Relaxed structures: Fm-3m Co2MnSi(110) on Fm-3m KH(100)

3 cells of Co2MnSi(110) on 4 of KH(100), with [001] along [001]; the film is strained by +0.9% and −4.9% in the plane and +2.2% along its normal. The learned potential PET-MAD placed the film on the substrate, for up to three pairs of terminations. DFT then relaxed up to 6 Å on each side of the interface, with the rest of the substrate held and the rest of the film rigid, and the same atoms of each slab alone.

The interface (36 Co, 28 H, 28 K, 18 Mn and 18 Si atoms), relaxed in r2SCAN+rVV10:
128
Lattice="3.9764 3.9764 0 -7.9528 7.9528 0 0 0 44.8" pbc="T T F"
K 0 0 7.215
K -3.977 3.976 7.215
K 0 3.976 7.215
K -3.977 7.953 7.215
H 1.983 1.987 7.262
H -1.993 5.963 7.262
H 1.983 5.963 7.262
H -1.993 9.94 7.262
H -0.002 0.004 10.026
K -1.979 1.996 10.029
K 1.997 1.996 10.029
H -3.978 3.98 10.026
H -0.002 3.98 10.026
K -5.955 5.973 10.029
K -1.979 5.973 10.029
H -3.978 7.957 10.026
K 0 0 12.836
H -1.988 1.988 12.836
H 1.988 1.988 12.836
K -3.976 3.976 12.836
K 0 3.976 12.836
H -5.965 5.965 12.836
H -1.988 5.965 12.836
K -3.976 7.953 12.836
H 0 0 15.648
K -1.988 1.988 15.648
K 1.988 1.988 15.648
H -3.976 3.976 15.648
H 0 3.976 15.648
K -5.965 5.965 15.648
K -1.988 5.965 15.648
H -3.976 7.953 15.648
K 0 0 18.459
H -1.988 1.988 18.459
H 1.988 1.988 18.459
K -3.976 3.976 18.459
K 0 3.976 18.459
H -5.965 5.965 18.459
H -1.988 5.965 18.459
K -3.976 7.953 18.459
K 1.948 2.001 21.156
K -2.051 5.978 21.247
H -0.002 3.922 21.315
K 1.912 5.989 21.282
H -4.1 8.01 21.316
H -0.064 7.964 21.254
K -2.036 9.926 21.332
H 3.929 3.997 21.382
H 1.93 5.907 23.901
H -2.119 5.99 23.878
H -2.235 10.017 24
K -0.332 4.181 24.25
K -3.938 7.761 24.292
K -0.086 7.932 24.291
K 3.843 4.053 24.415
H 1.62 3.071 26.684
Mn 0.33 4.382 27.515
Mn -2.326 6.984 27.497
Mn -4.979 9.622 27.499
Co 0.593 1.984 27.597
Si -1.682 2.337 27.608
Co 2.709 4.05 27.64
Co -2.052 4.609 27.617
Co 0.047 6.743 27.645
Co -4.708 7.264 27.617
Co -2.603 9.378 27.562
Si -4.312 5.013 27.704
Si -6.959 7.676 27.684
Si -1.007 5.674 29.537
Si -3.656 8.326 29.528
Mn -0.341 1.042 29.596
Si 1.642 3.024 29.583
Co -0.658 3.374 29.579
Mn -2.99 3.689 29.611
Co 1.298 5.329 29.589
Co -3.305 6.029 29.597
Mn -5.652 6.331 29.598
Co -1.362 7.973 29.595
Co -5.955 8.679 29.591
Co -4.011 10.621 29.586
Co 0.636 2.019 31.567
Si -1.672 2.365 31.569
Co 2.65 4.033 31.565
Mn 0.317 4.35 31.575
Co -2.01 4.675 31.57
Si -4.323 5.013 31.571
Co -0.007 6.679 31.569
Mn -2.335 7.002 31.581
Co -4.664 7.323 31.563
Si -6.972 7.661 31.572
Co -2.658 9.329 31.565
Mn -4.984 9.652 31.581
Mn -0.345 1.035 33.553
Si 1.643 3.023 33.553
Co -0.676 3.354 33.553
Mn -2.996 3.686 33.553
Co 1.312 5.343 33.553
Si -1.008 5.674 33.553
Co -3.327 6.005 33.553
Mn -5.647 6.337 33.553
Co -1.339 7.994 33.553
Si -3.658 8.325 33.553
Co -5.978 8.656 33.553
Co -3.99 10.645 33.553
Co 0.649 2.029 35.566
Si -1.67 2.36 35.566
Co 2.638 4.017 35.566
Mn 0.318 4.349 35.566
Co -2.002 4.68 35.566
Si -4.321 5.011 35.566
Co -0.013 6.668 35.566
Mn -2.333 6.999 35.566
Co -4.653 7.331 35.566
Si -6.972 7.662 35.566
Co -2.664 9.319 35.566
Mn -4.984 9.65 35.566
Mn -0.345 1.035 37.579
Si 1.643 3.023 37.579
Co -0.676 3.354 37.579
Mn -2.996 3.686 37.579
Co 1.312 5.343 37.579
Si -1.008 5.674 37.579
Co -3.327 6.005 37.579
Mn -5.647 6.337 37.579
Co -1.339 7.994 37.579
Si -3.658 8.325 37.579
Co -5.978 8.656 37.579
Co -3.99 10.645 37.579

The strained slab of Fm-3m Co2MnSi(110) alone (36 Co, 18 Mn and 18 Si atoms), relaxed in r2SCAN+rVV10:
72
Lattice="3.9764 3.9764 0 -7.9528 7.9528 0 0 0 24" pbc="T T F"
Mn -0.315 4.498 6.968
Mn -2.966 7.149 6.968
Mn -5.617 9.8 6.968
Co -0.047 2.115 7.058
Si -2.303 2.51 7.146
Co 2.068 4.23 7.058
Co -2.698 4.766 7.058
Si -4.954 5.161 7.146
Co -0.583 6.881 7.058
Co -5.349 7.417 7.058
Si -7.605 7.811 7.146
Co -3.234 9.532 7.058
Si 1.011 3.172 8.995
Co -1.288 3.524 9.045
Co 0.659 5.471 9.045
Si -1.64 5.823 8.995
Co -3.939 6.175 9.045
Co -1.992 8.122 9.046
Si -4.291 8.474 8.995
Co -6.59 8.826 9.045
Co -4.643 10.773 9.046
Mn -0.978 1.184 9.059
Mn -3.628 3.835 9.059
Mn -6.279 6.486 9.059
Co 0.008 2.17 11.024
Si -2.303 2.51 11.025
Co 2.013 4.175 11.024
Mn -0.315 4.498 11.032
Co -2.643 4.821 11.024
Si -4.954 5.161 11.025
Co -0.638 6.826 11.024
Mn -2.966 7.149 11.032
Co -5.294 7.472 11.024
Si -7.605 7.811 11.025
Co -3.289 9.477 11.024
Mn -5.617 9.8 11.032
Mn -0.977 1.184 13.007
Si 1.011 3.172 13.007
Co -1.309 3.504 13.007
Mn -3.628 3.835 13.007
Co 0.679 5.492 13.007
Si -1.64 5.823 13.007
Co -3.96 6.155 13.007
Mn -6.279 6.486 13.007
Co -1.972 8.143 13.007
Si -4.291 8.474 13.007
Co -6.611 8.806 13.007
Co -4.623 10.794 13.007
Co 0.017 2.178 15.02
Si -2.303 2.51 15.02
Co 2.005 4.166 15.02
Mn -0.315 4.498 15.02
Co -2.634 4.829 15.02
Si -4.954 5.161 15.02
Co -0.646 6.817 15.02
Mn -2.966 7.149 15.02
Co -5.285 7.48 15.02
Si -7.605 7.811 15.02
Co -3.297 9.468 15.02
Mn -5.617 9.8 15.02
Mn -0.977 1.184 17.033
Si 1.011 3.172 17.033
Co -1.309 3.504 17.033
Mn -3.628 3.835 17.033
Co 0.679 5.492 17.033
Si -1.64 5.823 17.033
Co -3.96 6.155 17.033
Mn -6.279 6.486 17.033
Co -1.972 8.143 17.033
Si -4.291 8.474 17.033
Co -6.611 8.806 17.033
Co -4.623 10.794 17.033
